Relaxed surfaces of Cs2TiW3O12 (R-3m)

Miller indices refer to the conventional cell with roughly a = 7.3 Å, c = 17.7 Å. A slab's termination, or an adsorbate's site, needn't be the most stable one. Unless it was free, the lattice is the bulk crystal's, which may come from another functional.

A (0001) slab with NH3 added as an adsorbate (8 Cs, 3 H, 1 N, 48 O, 4 Ti and 12 W atoms), relaxed in r2SCAN with the first 45 atoms held:
76
Lattice="7.2837 0 0 0 12.6157 0 0 0 28.1786" pbc="T T F"
Ti 0 0.099 7.271
O 0 1.704 7.933
Cs 3.642 2.512 7.874
O 3.642 8.035 7.944
Cs 0 8.313 7.859
O 1.409 11.883 7.876
O 5.875 11.883 7.876
O 2.131 5.359 8.063
O 5.152 5.359 8.063
O 2.271 9.816 9.419
O 5.012 9.816 9.419
O 3.642 12.127 9.459
O 1.362 3.41 9.613
O 5.922 3.41 9.613
O 0 5.829 9.619
W 3.642 8.505 9.609
W 1.858 5.391 9.777
W 5.426 5.391 9.777
W 1.852 11.619 9.933
W 5.432 11.619 9.933
W 0 2.27 10.014
O 1.324 0.786 10.13
O 5.959 0.786 10.13
O 2.29 7.173 10.138
O 4.994 7.173 10.138
O 0 11.097 10.094
O 3.642 4.828 10.258
O 3.642 8.979 11.605
O 2.263 11.354 11.631
O 5.021 11.354 11.631
O 1.384 5.007 11.722
O 5.9 5.007 11.722
O 0 2.557 11.768
Cs 3.642 2.285 12.101
Cs 0 8.331 12.265
Ti 0 4.477 12.779
Ti 3.642 10.241 12.899
Cs 3.642 6.387 13.413
Cs 0 12.433 13.578
O 3.642 12.161 13.911
O 1.379 3.365 14.048
O 5.905 3.365 14.048
O 2.258 9.711 13.956
O 5.026 9.711 13.956
O 0 5.739 14.074
O 7.277 9.919 15.445
O 4.962 1.328 15.543
O 5.951 7.549 15.518
O 1.385 7.605 15.543
O 2.303 1.314 15.555
O 3.615 3.639 15.565
W 3.749 12.525 15.647
W 5.401 3.27 15.745
W 1.667 3.046 15.764
W 5.439 9.29 15.91
W 1.757 9.519 15.932
W 0.143 6.311 16.022
O 3.629 8.896 16.072
O 2.293 11.345 16.078
O 5.016 11.297 16.054
O 7.241 2.574 16.216
O 1.388 4.905 16.24
O 5.918 4.949 16.214
O 5.77 9.342 17.617
O 1.518 9.36 17.645
O 3.673 0.374 17.745
O 7.273 6.661 17.713
Cs 7.239 12.362 17.709
O 2.192 2.838 17.79
O 5.068 2.882 17.777
Cs 3.696 6.43 17.772
Ti 3.644 2.013 18.345
N 3.625 1.942 20.562
H 3.641 0.982 20.888
H 2.787 2.383 20.925
H 4.424 2.422 20.961

A (0001) slab (8 Cs, 48 O, 4 Ti and 12 W atoms), relaxed in r2SCAN with the first 45 atoms held:
72
Lattice="7.2837 0 0 0 12.6157 0 0 0 28.1786" pbc="T T F"
Ti 0 0.099 7.271
O 0 1.704 7.933
Cs 3.642 2.512 7.874
O 3.642 8.035 7.944
Cs 0 8.313 7.859
O 1.409 11.883 7.876
O 5.875 11.883 7.876
O 2.131 5.359 8.063
O 5.152 5.359 8.063
O 2.271 9.816 9.419
O 5.012 9.816 9.419
O 3.642 12.127 9.459
O 1.362 3.41 9.613
O 5.922 3.41 9.613
O 0 5.829 9.619
W 3.642 8.505 9.609
W 1.858 5.391 9.777
W 5.426 5.391 9.777
W 1.852 11.619 9.933
W 5.432 11.619 9.933
W 0 2.27 10.014
O 1.324 0.786 10.13
O 5.959 0.786 10.13
O 2.29 7.173 10.138
O 4.994 7.173 10.138
O 0 11.097 10.094
O 3.642 4.828 10.258
O 3.642 8.979 11.605
O 2.263 11.354 11.631
O 5.021 11.354 11.631
O 1.384 5.007 11.722
O 5.9 5.007 11.722
O 0 2.557 11.768
Cs 3.642 2.285 12.101
Cs 0 8.331 12.265
Ti 0 4.477 12.779
Ti 3.642 10.241 12.899
Cs 3.642 6.387 13.413
Cs 0 12.433 13.578
O 3.642 12.161 13.911
O 1.379 3.365 14.048
O 5.905 3.365 14.048
O 2.258 9.711 13.956
O 5.026 9.711 13.956
O 0 5.739 14.074
O 7.281 9.914 15.446
O 4.963 1.326 15.543
O 5.953 7.545 15.515
O 1.385 7.601 15.545
O 2.303 1.313 15.552
O 3.615 3.635 15.563
W 3.748 12.522 15.645
W 5.401 3.262 15.742
W 1.669 3.042 15.761
W 5.452 9.286 15.905
W 1.769 9.509 15.935
W 0.145 6.304 16.027
O 3.631 8.895 16.067
O 2.299 11.344 16.089
O 5.014 11.299 16.06
O 7.244 2.573 16.225
O 5.92 4.939 16.223
O 1.391 4.899 16.251
O 5.766 9.336 17.614
O 1.517 9.356 17.647
O 7.264 6.666 17.712
O 3.675 0.407 17.753
O 2.22 2.82 17.791
O 5.041 2.868 17.781
Cs 7.236 12.283 17.796
Cs 3.725 6.474 17.852
Ti 3.645 2.015 18.396

A (0001) slab with NH3 added as an adsorbate (8 Cs, 3 H, 1 N, 48 O, 4 Ti and 12 W atoms), relaxed in HSE06+D4 with the first 45 atoms held:
76
Lattice="7.2837 0 0 0 12.6157 0 0 0 28.1786" pbc="T T F"
Ti 0 0.099 7.271
O 0 1.704 7.933
Cs 3.642 2.512 7.874
O 3.642 8.035 7.944
Cs 0 8.313 7.859
O 1.409 11.883 7.876
O 5.875 11.883 7.876
O 2.131 5.359 8.063
O 5.152 5.359 8.063
O 2.271 9.816 9.419
O 5.012 9.816 9.419
O 3.642 12.127 9.459
O 1.362 3.41 9.613
O 5.922 3.41 9.613
O 0 5.829 9.619
W 3.642 8.505 9.609
W 1.858 5.391 9.777
W 5.426 5.391 9.777
W 1.852 11.619 9.933
W 5.432 11.619 9.933
W 0 2.27 10.014
O 1.324 0.786 10.13
O 5.959 0.786 10.13
O 2.29 7.173 10.138
O 4.994 7.173 10.138
O 0 11.097 10.094
O 3.642 4.828 10.258
O 3.642 8.979 11.605
O 2.263 11.354 11.631
O 5.021 11.354 11.631
O 1.384 5.007 11.722
O 5.9 5.007 11.722
O 0 2.557 11.768
Cs 3.642 2.285 12.101
Cs 0 8.331 12.265
Ti 0 4.477 12.779
Ti 3.642 10.241 12.899
Cs 3.642 6.387 13.413
Cs 0 12.433 13.578
O 3.642 12.161 13.911
O 1.379 3.365 14.048
O 5.905 3.365 14.048
O 2.258 9.711 13.956
O 5.026 9.711 13.956
O 0 5.739 14.074
O 7.281 9.912 15.438
O 2.302 1.323 15.543
O 4.951 1.327 15.528
O 1.38 7.607 15.544
O 5.956 7.552 15.515
O 3.62 3.631 15.554
W 3.76 12.525 15.634
W 5.396 3.281 15.732
W 1.658 3.035 15.751
W 5.433 9.277 15.891
W 1.758 9.533 15.918
W 0.16 6.306 16.005
O 3.629 8.896 16.049
O 5.013 11.301 16.035
O 2.293 11.349 16.058
O 7.243 2.575 16.2
O 1.391 4.903 16.218
O 5.913 4.946 16.195
O 1.536 9.372 17.622
O 5.755 9.357 17.587
O 3.661 0.374 17.718
O 5.075 2.87 17.749
O 7.266 6.636 17.687
Cs 7.229 12.302 17.721
O 2.195 2.849 17.765
Cs 3.701 6.451 17.776
Ti 3.642 2.016 18.284
N 3.635 1.947 20.488
H 3.644 0.985 20.807
H 2.805 2.395 20.856
H 4.443 2.418 20.878
